Relaxed structures from a DFT study of these cases:
- the reaction Zn* + F* + H2O(g) → Zn(OH)* + HF(g) at a top Zn atom (originally bonded to 4 F and 1 O) on fluorinated wurtzite ZnO(10-10), with 11.9 F per nm²
- the reaction Zn(OH)* + F* → Zn vacancy + ZnF(OH)(g) at a top Zn atom (originally bonded to 4 F and 1 O) on fluorinated wurtzite ZnO(10-10), with 11.9 F per nm²
- the reaction Zn* + 2 F* → Zn vacancy + ZnF2(g) at a top Zn atom (originally bonded to 4 F and 1 O) on fluorinated wurtzite ZnO(10-10), with 11.9 F per nm²
- the reaction Zn* + 2 F* + H2O(g) → Zn vacancy + ZnF(OH)(g) + HF(g) at a top Zn atom (originally bonded to 4 F and 1 O) on fluorinated wurtzite ZnO(10-10), with 11.9 F per nm²
- a top Zn atom (originally bonded to 4 F and 1 O) carrying 1 OH (the surface has 1 F fewer) on fluorinated wurtzite ZnO(10-10), with 11.9 F per nm²

They can include metastable forms and reference structures, such as a clean host or a free molecule. Learned potentials proposed many of the starting structures, and made any amorphous part.

A slab (31 F, 1 H, 49 O and 64 Zn atoms), relaxed in r2SCAN+rVV10 with the first 72 atoms held:
145
Lattice="12.232 0 0 -5.4269 10.9622 0 0 0 32.5" pbc="T T F"
F 7.604 2.604 6
F 3.189 5.344 6
F -1.225 8.085 6
F 6.592 10.825 6
F 5.708 0.108 6.566
F 1.293 2.848 6.566
F 9.11 5.589 6.566
F 4.696 8.329 6.566
Zn 0.763 1.065 7.164
Zn 8.58 3.806 7.164
Zn 4.166 6.546 7.164
Zn -0.249 9.287 7.164
Zn 6.806 1.475 7.353
Zn 2.391 4.216 7.353
Zn -2.023 6.957 7.353
Zn 5.794 9.697 7.353
O 2.419 0.333 7.753
O 10.237 3.073 7.753
O 5.822 5.814 7.753
O 1.407 8.554 7.753
F 8.484 0.379 7.923
F 4.069 3.119 7.923
F -0.345 5.86 7.923
F 7.472 8.6 7.923
O 11.643 0.29 8.563
Zn 10.093 1.431 8.645
O 7.228 3.031 8.563
Zn 5.678 4.171 8.645
O 2.813 5.771 8.563
Zn 1.264 6.912 8.645
O -1.601 8.512 8.563
Zn -3.151 9.652 8.645
Zn 3.641 1.34 8.679
Zn -0.774 4.081 8.679
Zn 7.043 6.822 8.679
Zn 2.629 9.562 8.679
F 5.519 0.695 8.988
F 1.105 3.436 8.988
F 8.922 6.176 8.988
F 4.507 8.917 8.988
Zn 12.2 0.006 10.413
Zn 7.785 2.747 10.413
Zn 3.371 5.487 10.413
Zn -1.044 8.228 10.413
O 9.46 1.704 10.505
O 5.045 4.444 10.505
O 0.63 7.185 10.505
O -3.784 9.925 10.505
O 3.331 1.725 10.573
O -1.083 4.466 10.573
O 6.734 7.206 10.573
O 2.319 9.947 10.573
Zn 6.114 0.017 10.766
Zn 1.699 2.757 10.766
Zn -2.716 5.498 10.766
Zn 5.102 8.238 10.766
Zn 9.171 0.023 11.44
Zn 10.832 2.724 11.447
Zn 4.756 2.763 11.44
Zn 0.342 5.504 11.44
Zn 6.417 5.465 11.447
Zn -4.073 8.244 11.44
Zn 2.002 8.205 11.447
Zn -2.412 10.946 11.447
O 0.27 1.677 11.48
O 6.446 1.766 11.519
O 8.087 4.417 11.48
O 2.031 4.507 11.519
O -2.384 7.247 11.519
O 3.673 7.158 11.48
O -0.742 9.898 11.48
O 5.433 9.988 11.519
O 2.477 0.297 13.337
O 8.667 0.39 13.307
O 10.3 3.038 13.342
O 4.247 3.129 13.304
Zn 8.617 4.071 13.347
O 5.879 5.781 13.335
O -0.166 5.872 13.307
O 1.471 8.518 13.34
O 7.653 8.611 13.306
Zn -0.215 9.547 13.345
Zn 0.8 1.341 13.357
Zn 6.991 1.41 13.374
Zn 2.57 4.148 13.377
Zn 4.185 6.799 13.357
Zn -1.845 6.892 13.378
Zn 5.974 9.629 13.375
Zn 3.917 1.373 14.04
Zn 7.314 6.86 14.048
Zn 2.907 9.6 14.048
Zn -0.499 4.119 14.051
O 5.556 0.338 14.205
O 1.14 3.09 14.241
O 8.951 5.823 14.215
O 4.538 8.556 14.208
O 11.675 0.336 14.327
O 7.263 3.076 14.332
O -1.568 8.558 14.336
Zn 10 1.369 14.42
Zn 5.585 4.114 14.407
O 2.837 5.804 14.36
Zn 1.168 6.855 14.416
Zn -3.247 9.593 14.417
F 3.33 2.005 15.825
F -1.098 4.809 15.825
F 6.727 7.531 15.828
F 2.309 10.269 15.828
Zn 9.244 5.454 16.115
Zn 4.839 8.172 16.103
Zn 0.428 10.92 16.097
Zn 0.079 0.065 16.181
Zn 1.459 2.756 16.151
Zn 7.901 2.809 16.186
O 5.037 4.397 16.247
Zn 3.435 5.5 16.235
Zn -0.939 8.294 16.197
O 9.439 1.655 16.266
O 0.611 7.151 16.262
O -3.804 9.88 16.263
F 6.294 1.729 16.887
F -2.55 7.227 16.886
F 5.267 9.956 16.868
O 0.225 1.713 17.05
O 1.932 4.426 17.118
O 8.032 4.456 17.068
O 3.641 7.178 17.069
O -0.796 9.951 17.063
Zn 4.632 2.822 17.421
Zn 0.201 5.568 17.429
Zn 9.028 0.089 17.464
Zn 8.011 8.328 17.472
Zn 6.366 5.185 17.642
Zn -2.455 10.683 17.645
Zn 10.8 2.43 17.652
Zn 1.98 7.902 17.656
H 2.149 4.222 18.04
F 3.485 1.514 18.261
F -0.923 4.217 18.253
F 6.916 6.959 18.256
F 2.501 9.687 18.253
F 9.839 1.212 18.817
F 5.35 3.992 18.801
F 1.017 6.679 18.816
F -3.41 9.465 18.816

A slab (31 F, 1 H, 49 O and 64 Zn atoms), relaxed in r2SCAN+rVV10 with the first 72 atoms held:
145
Lattice="12.232 0 0 -5.4269 10.9622 0 0 0 32.5" pbc="T T F"
F 7.604 2.604 6
F 3.189 5.344 6
F -1.225 8.085 6
F 6.592 10.825 6
F 5.708 0.108 6.566
F 1.293 2.848 6.566
F 9.11 5.589 6.566
F 4.696 8.329 6.566
Zn 0.763 1.065 7.164
Zn 8.58 3.806 7.164
Zn 4.166 6.546 7.164
Zn -0.249 9.287 7.164
Zn 6.806 1.475 7.353
Zn 2.391 4.216 7.353
Zn -2.023 6.957 7.353
Zn 5.794 9.697 7.353
O 2.419 0.333 7.753
O 10.237 3.073 7.753
O 5.822 5.814 7.753
O 1.407 8.554 7.753
F 8.484 0.379 7.923
F 4.069 3.119 7.923
F -0.345 5.86 7.923
F 7.472 8.6 7.923
O 11.643 0.29 8.563
Zn 10.093 1.431 8.645
O 7.228 3.031 8.563
Zn 5.678 4.171 8.645
O 2.813 5.771 8.563
Zn 1.264 6.912 8.645
O -1.601 8.512 8.563
Zn -3.151 9.652 8.645
Zn 3.641 1.34 8.679
Zn -0.774 4.081 8.679
Zn 7.043 6.822 8.679
Zn 2.629 9.562 8.679
F 5.519 0.695 8.988
F 1.105 3.436 8.988
F 8.922 6.176 8.988
F 4.507 8.917 8.988
Zn 12.2 0.006 10.413
Zn 7.785 2.747 10.413
Zn 3.371 5.487 10.413
Zn -1.044 8.228 10.413
O 9.46 1.704 10.505
O 5.045 4.444 10.505
O 0.63 7.185 10.505
O -3.784 9.925 10.505
O 3.331 1.725 10.573
O -1.083 4.466 10.573
O 6.734 7.206 10.573
O 2.319 9.947 10.573
Zn 6.114 0.017 10.766
Zn 1.699 2.757 10.766
Zn -2.716 5.498 10.766
Zn 5.102 8.238 10.766
Zn 9.171 0.023 11.44
Zn 10.832 2.724 11.447
Zn 4.756 2.763 11.44
Zn 0.342 5.504 11.44
Zn 6.417 5.465 11.447
Zn -4.073 8.244 11.44
Zn 2.002 8.205 11.447
Zn -2.412 10.946 11.447
O 0.27 1.677 11.48
O 6.446 1.766 11.519
O 8.087 4.417 11.48
O 2.031 4.507 11.519
O -2.384 7.247 11.519
O 3.673 7.158 11.48
O -0.742 9.898 11.48
O 5.433 9.988 11.519
O 2.484 0.294 13.342
O 8.663 0.389 13.307
Zn 0.798 1.323 13.346
O 10.293 3.031 13.334
O 4.253 3.13 13.307
O 5.888 5.781 13.344
O -0.166 5.873 13.307
Zn 4.203 6.812 13.348
O 1.466 8.514 13.343
O 7.655 8.605 13.311
Zn -0.217 9.548 13.347
Zn 6.986 1.409 13.375
Zn 8.615 4.072 13.351
Zn 2.578 4.154 13.373
Zn -1.849 6.887 13.379
Zn 5.978 9.629 13.376
Zn -0.495 4.11 14.025
Zn 2.899 9.601 14.049
Zn 3.913 1.381 14.054
Zn 7.329 6.852 14.064
O 5.549 0.34 14.212
O 1.144 3.08 14.198
O 8.962 5.814 14.233
O 4.538 8.566 14.21
O 11.678 0.333 14.336
O 7.256 3.077 14.33
O 2.847 5.82 14.334
O -1.57 8.556 14.337
Zn 9.999 1.367 14.419
Zn 5.582 4.114 14.42
Zn 1.166 6.846 14.424
Zn -3.248 9.591 14.422
F 3.314 2.056 15.833
F -1.086 4.721 15.811
F 6.722 7.543 15.835
F 2.311 10.265 15.832
Zn 1.43 2.725 16.099
Zn 9.294 5.419 16.137
Zn 4.836 8.2 16.105
Zn 0.432 10.923 16.105
Zn 0.081 0.08 16.197
Zn 7.887 2.802 16.184
Zn 3.472 5.549 16.192
Zn -0.932 8.278 16.187
O 9.438 1.665 16.262
O 5.017 4.4 16.265
O 0.611 7.126 16.277
O -3.803 9.888 16.271
F 6.273 1.739 16.879
F 1.863 4.492 16.89
F -2.547 7.218 16.879
F 5.278 9.966 16.888
O 0.202 1.743 17.046
O 8.027 4.454 17.055
O 3.631 7.201 17.064
O -0.772 9.925 17.068
Zn 9.047 0.117 17.477
Zn 4.604 2.836 17.463
Zn 0.18 5.597 17.496
Zn 8.011 8.316 17.458
Zn 10.784 2.515 17.631
Zn 6.372 5.181 17.644
Zn 1.977 7.932 17.658
Zn -2.434 10.646 17.653
F 3.516 1.465 18.261
O -1.027 4.319 18.283
F 6.92 6.951 18.264
F 2.524 9.712 18.264
F 9.863 1.255 18.814
F 5.418 3.959 18.817
F 1.02 6.737 18.844
F -3.385 9.419 18.817
H -1.151 4.427 19.231

A slab (31 F, 1 H, 49 O and 64 Zn atoms), relaxed in r2SCAN+rVV10 with the first 72 atoms held:
145
Lattice="12.232 0 0 -5.4269 10.9622 0 0 0 32.5" pbc="T T F"
F 7.604 2.604 6
F 3.189 5.344 6
F -1.225 8.085 6
F 6.592 10.825 6
F 5.708 0.108 6.566
F 1.293 2.848 6.566
F 9.11 5.589 6.566
F 4.696 8.329 6.566
Zn 0.763 1.065 7.164
Zn 8.58 3.806 7.164
Zn 4.166 6.546 7.164
Zn -0.249 9.287 7.164
Zn 6.806 1.475 7.353
Zn 2.391 4.216 7.353
Zn -2.023 6.957 7.353
Zn 5.794 9.697 7.353
O 2.419 0.333 7.753
O 10.237 3.073 7.753
O 5.822 5.814 7.753
O 1.407 8.554 7.753
F 8.484 0.379 7.923
F 4.069 3.119 7.923
F -0.345 5.86 7.923
F 7.472 8.6 7.923
O 11.643 0.29 8.563
Zn 10.093 1.431 8.645
O 7.228 3.031 8.563
Zn 5.678 4.171 8.645
O 2.813 5.771 8.563
Zn 1.264 6.912 8.645
O -1.601 8.512 8.563
Zn -3.151 9.652 8.645
Zn 3.641 1.34 8.679
Zn -0.774 4.081 8.679
Zn 7.043 6.822 8.679
Zn 2.629 9.562 8.679
F 5.519 0.695 8.988
F 1.105 3.436 8.988
F 8.922 6.176 8.988
F 4.507 8.917 8.988
Zn 12.2 0.006 10.413
Zn 7.785 2.747 10.413
Zn 3.371 5.487 10.413
Zn -1.044 8.228 10.413
O 9.46 1.704 10.505
O 5.045 4.444 10.505
O 0.63 7.185 10.505
O -3.784 9.925 10.505
O 3.331 1.725 10.573
O -1.083 4.466 10.573
O 6.734 7.206 10.573
O 2.319 9.947 10.573
Zn 6.114 0.017 10.766
Zn 1.699 2.757 10.766
Zn -2.716 5.498 10.766
Zn 5.102 8.238 10.766
Zn 9.171 0.023 11.44
Zn 10.832 2.724 11.447
Zn 4.756 2.763 11.44
Zn 0.342 5.504 11.44
Zn 6.417 5.465 11.447
Zn -4.073 8.244 11.44
Zn 2.002 8.205 11.447
Zn -2.412 10.946 11.447
O 0.27 1.677 11.48
O 6.446 1.766 11.519
O 8.087 4.417 11.48
O 2.031 4.507 11.519
O -2.384 7.247 11.519
O 3.673 7.158 11.48
O -0.742 9.898 11.48
O 5.433 9.988 11.519
O 2.481 0.293 13.342
O 8.665 0.389 13.308
Zn 0.797 1.327 13.347
O 10.299 3.037 13.343
O 4.249 3.129 13.307
Zn 8.614 4.068 13.347
O 5.885 5.776 13.341
O -0.166 5.868 13.306
Zn 4.201 6.808 13.347
O 1.471 8.518 13.338
O 7.653 8.61 13.309
Zn -0.215 9.547 13.348
Zn 6.988 1.41 13.375
Zn 2.571 4.148 13.375
Zn -1.841 6.893 13.377
Zn 5.975 9.628 13.376
Zn 3.915 1.376 14.049
Zn -0.502 4.122 14.058
Zn 7.319 6.858 14.052
Zn 2.901 9.6 14.053
O 5.552 0.341 14.209
O 1.134 3.081 14.212
O 8.956 5.82 14.213
O 4.538 8.561 14.214
O 11.675 0.334 14.333
O 7.261 3.076 14.336
O 2.849 5.814 14.332
O -1.562 8.554 14.341
Zn 9.998 1.369 14.419
Zn 5.582 4.11 14.419
Zn 1.17 6.849 14.417
Zn -3.239 9.585 14.421
F 3.32 2.045 15.831
F -1.092 4.786 15.846
F 6.719 7.52 15.834
F 2.309 10.278 15.831
Zn 1.436 2.705 16.107
Zn 9.256 5.447 16.11
Zn 4.834 8.18 16.109
Zn 0.426 10.927 16.105
Zn 0.081 0.052 16.184
Zn 7.897 2.801 16.19
Zn 3.466 5.542 16.189
Zn -0.91 8.274 16.2
O 9.442 1.653 16.268
O 5.019 4.398 16.264
O 0.624 7.126 16.254
O -3.803 9.869 16.267
F 6.28 1.741 16.883
F 1.865 4.471 16.892
F -2.544 7.218 16.884
F 5.274 9.954 16.878
O 0.236 1.698 17.066
O 8.037 4.455 17.06
O 3.637 7.184 17.08
O -0.79 9.937 17.056
Zn 9.03 0.09 17.463
Zn 4.606 2.836 17.461
Zn 0.176 5.577 17.491
Zn 8.017 8.311 17.467
Zn 6.375 5.179 17.643
Zn 10.804 2.414 17.653
Zn 1.977 7.889 17.704
Zn -2.448 10.654 17.65
F 3.511 1.474 18.262
F -0.916 4.181 18.274
F 6.917 6.952 18.264
F 2.526 9.691 18.266
F 9.848 1.201 18.825
F 5.403 3.972 18.818
O 0.864 6.786 18.826
F -3.404 9.437 18.822
H 1.051 6.552 19.737

A slab (31 F, 1 H, 49 O and 64 Zn atoms), relaxed in r2SCAN+rVV10 with the first 72 atoms held:
145
Lattice="12.232 0 0 -5.4269 10.9622 0 0 0 32.5" pbc="T T F"
F 7.604 2.604 6
F 3.189 5.344 6
F -1.225 8.085 6
F 6.592 10.825 6
F 5.708 0.108 6.566
F 1.293 2.848 6.566
F 9.11 5.589 6.566
F 4.696 8.329 6.566
Zn 0.763 1.065 7.164
Zn 8.58 3.806 7.164
Zn 4.166 6.546 7.164
Zn -0.249 9.287 7.164
Zn 6.806 1.475 7.353
Zn 2.391 4.216 7.353
Zn -2.023 6.957 7.353
Zn 5.794 9.697 7.353
O 2.419 0.333 7.753
O 10.237 3.073 7.753
O 5.822 5.814 7.753
O 1.407 8.554 7.753
F 8.484 0.379 7.923
F 4.069 3.119 7.923
F -0.345 5.86 7.923
F 7.472 8.6 7.923
O 11.643 0.29 8.563
Zn 10.093 1.431 8.645
O 7.228 3.031 8.563
Zn 5.678 4.171 8.645
O 2.813 5.771 8.563
Zn 1.264 6.912 8.645
O -1.601 8.512 8.563
Zn -3.151 9.652 8.645
Zn 3.641 1.34 8.679
Zn -0.774 4.081 8.679
Zn 7.043 6.822 8.679
Zn 2.629 9.562 8.679
F 5.519 0.695 8.988
F 1.105 3.436 8.988
F 8.922 6.176 8.988
F 4.507 8.917 8.988
Zn 12.2 0.006 10.413
Zn 7.785 2.747 10.413
Zn 3.371 5.487 10.413
Zn -1.044 8.228 10.413
O 9.46 1.704 10.505
O 5.045 4.444 10.505
O 0.63 7.185 10.505
O -3.784 9.925 10.505
O 3.331 1.725 10.573
O -1.083 4.466 10.573
O 6.734 7.206 10.573
O 2.319 9.947 10.573
Zn 6.114 0.017 10.766
Zn 1.699 2.757 10.766
Zn -2.716 5.498 10.766
Zn 5.102 8.238 10.766
Zn 9.171 0.023 11.44
Zn 10.832 2.724 11.447
Zn 4.756 2.763 11.44
Zn 0.342 5.504 11.44
Zn 6.417 5.465 11.447
Zn -4.073 8.244 11.44
Zn 2.002 8.205 11.447
Zn -2.412 10.946 11.447
O 0.27 1.677 11.48
O 6.446 1.766 11.519
O 8.087 4.417 11.48
O 2.031 4.507 11.519
O -2.384 7.247 11.519
O 3.673 7.158 11.48
O -0.742 9.898 11.48
O 5.433 9.988 11.519
O 2.489 0.293 13.347
O 8.648 0.378 13.291
Zn 0.817 1.316 13.342
O 4.231 3.102 13.309
O 10.301 3.087 13.304
O 5.877 5.79 13.338
O -0.158 5.887 13.312
O 7.653 8.603 13.313
Zn 6.962 1.377 13.377
Zn 2.568 4.14 13.374
Zn 8.599 4.085 13.351
Zn 4.182 6.835 13.351
Zn -1.85 6.886 13.38
O 1.512 8.538 13.362
Zn -0.192 9.545 13.353
Zn 5.966 9.611 13.374
Zn -0.487 4.136 14.04
Zn 3.94 1.344 14.095
Zn 7.318 6.854 14.065
O 5.56 0.318 14.239
Zn 10.033 1.362 14.201
O 1.124 3.072 14.206
O 4.538 8.569 14.223
O 11.669 0.333 14.335
O 7.24 3.071 14.309
O 2.846 5.806 14.336
O 8.955 5.813 14.251
O -1.563 8.548 14.33
Zn 2.867 9.65 14.278
Zn 5.55 4.118 14.379
Zn 1.18 6.877 14.424
Zn -3.234 9.585 14.418
F 3.29 2.071 15.838
F -1.083 4.721 15.844
F 6.725 7.498 15.856
F 9.558 2.105 16.004
O 2.473 10.369 16.004
Zn 1.412 2.701 16.103
Zn 9.279 5.42 16.148
Zn 4.83 8.179 16.099
Zn 0.64 10.807 16.146
Zn 0.043 0.054 16.2
Zn 7.688 2.882 16.183
Zn 3.489 5.514 16.176
Zn -0.917 8.304 16.187
O 5.053 4.382 16.253
O 0.61 7.127 16.289
O -3.829 9.891 16.254
F 6.252 1.755 16.928
F 1.851 4.469 16.875
F -2.536 7.221 16.879
O 0.151 1.731 17.042
F 5.312 9.916 16.972
O -0.806 9.996 16.975
O 8.05 4.446 17.124
O 3.673 7.144 17.086
Zn 4.586 2.835 17.472
Zn 0.163 5.572 17.465
Zn 8.019 8.328 17.452
Zn -2.439 10.68 17.62
Zn 3.459 10.704 17.569
Zn 10.831 2.559 17.708
Zn 6.369 5.206 17.663
Zn 1.99 7.813 17.692
F 3.447 1.507 18.271
O -1.056 4.338 18.337
F 6.958 6.956 18.286
F 9.621 1.239 18.466
F 2.467 9.433 18.621
F 5.377 3.996 18.815
F -3.387 9.458 18.799
F 1.038 6.588 18.863
H -1.193 4.502 19.274

A molecule (1 F, 1 H, 1 O and 1 Zn atoms), relaxed in r2SCAN+rVV10:
4
pbc="F F F"
Zn 0.154 0.143 -0.53
F 0.566 0.141 -2.198
O -0.244 0.278 1.161
H -0.476 -0.562 1.566
